Relaxed surfaces of HgI2 (P42/nmc)

Miller indices refer to the conventional cell with roughly a = 4.4 Å, c = 12.3 Å. A slab's termination, or an adsorbate's site, needn't be the most stable one. Unless it was free, the lattice is the bulk crystal's, which may come from another functional.

A (001) slab (2 Hg and 4 I atoms), relaxed in r2SCAN+rVV10:
6
Lattice="4.3999 0 0 0 4.3999 0 0 0 24.0427" pbc="T T F"
I 2.2 0 7.108
Hg 0 0 8.883
I 0 2.2 10.649
I 2.2 0 13.394
Hg 2.2 2.2 15.159
I 0 2.2 16.934

A (113) slab (10 Hg and 20 I atoms), relaxed in r2SCAN+rVV10 with the first 12 atoms held:
30
Lattice="6.2224 0 0 3.1112 15.5741 0 0 0 25.8633" pbc="T T F"
I 1.556 5.471 10.876
Hg 6.222 3.126 11.064
I 1.556 0.781 11.252
I 4.667 12.325 12.121
Hg 6.222 9.981 12.309
I 4.667 7.636 12.497
I 4.667 3.606 13.366
Hg 3.111 1.261 13.554
I 7.778 14.491 13.742
I 7.778 10.461 14.612
Hg 3.111 8.116 14.8
I 1.556 5.771 14.987
I 1.648 0.942 6.763
Hg 5.027 14.061 7.572
I 4.792 11.442 7.802
I 4.781 7.558 7.986
I 4.573 2.788 8.807
Hg 3.728 5.416 9.112
I 7.825 14.326 9.269
I 7.864 9.451 10.075
Hg 2.74 11.985 10.056
I 1.47 1.791 15.788
Hg 3.482 14.831 15.808
I 4.62 12.49 16.595
Hg 5.605 5.826 16.752
I 4.761 8.454 17.056
I 4.552 3.684 17.877
I 7.653 15.374 18.061
Hg 7.418 12.755 18.291
I 7.685 10.299 19.1

A (111) slab (20 Hg and 40 I atoms), relaxed in r2SCAN+rVV10 with the first 26 atoms held:
60
Lattice="12.4447 0 0 3.1112 12.8498 0 0 0 29.3731" pbc="T T F"
Hg 6.222 10.59 11.668
Hg 12.445 10.59 11.668
I 1.556 5.877 12.095
I 7.778 5.877 12.095
I 4.667 8.501 12.75
I 10.889 8.501 12.75
Hg 6.222 3.788 13.177
Hg 12.445 3.788 13.177
I 7.778 11.925 13.604
I 14 11.925 13.604
I 1.556 1.7 14.259
I 7.778 1.7 14.259
Hg 3.111 9.837 14.687
Hg 9.334 9.837 14.687
I 4.667 5.124 15.114
I 10.889 5.124 15.114
I 7.778 7.748 15.769
I 14 7.748 15.769
Hg 3.111 3.035 16.196
Hg 9.334 3.035 16.196
I 4.667 11.172 16.623
I 10.889 11.172 16.623
I 4.667 0.947 17.278
I 10.889 0.947 17.278
Hg 6.222 9.083 17.705
Hg 12.445 9.083 17.705
I 11.01 0.439 6.912
I 4.61 0.986 7.214
I 8.494 3.228 7.973
I 1.251 3.342 8.189
I 4.814 6.404 8.879
I 10.545 6.865 8.971
Hg 15.082 11.943 8.972
Hg 8.701 12.12 8.953
Hg 11.196 4.282 9.202
Hg 7.214 5.037 9.468
I 7.877 9.544 9.636
I 14.168 9.408 9.738
Hg 2.967 4.534 10.036
I 11.029 12.71 10.444
I 4.76 12.769 10.574
I 4.766 2.556 11.095
I 10.746 2.5 11.353
I 1.413 4.347 18.013
I 7.897 4.223 18.323
I 4.789 6.916 18.839
I 11.011 6.953 18.894
Hg 5.968 2.332 19.371
I 14.158 10.237 19.627
I 7.933 10.193 19.693
Hg 10.132 1.802 19.874
Hg 1.784 2.515 20.096
Hg 8.711 7.636 20.418
Hg 2.612 7.681 20.394
I 4.65 12.735 20.449
I 7.807 0.389 20.478
I 4.294 3.547 21.194
I 11.572 3.495 21.365
I 7.792 5.871 22.142
I 1.561 6.369 22.429
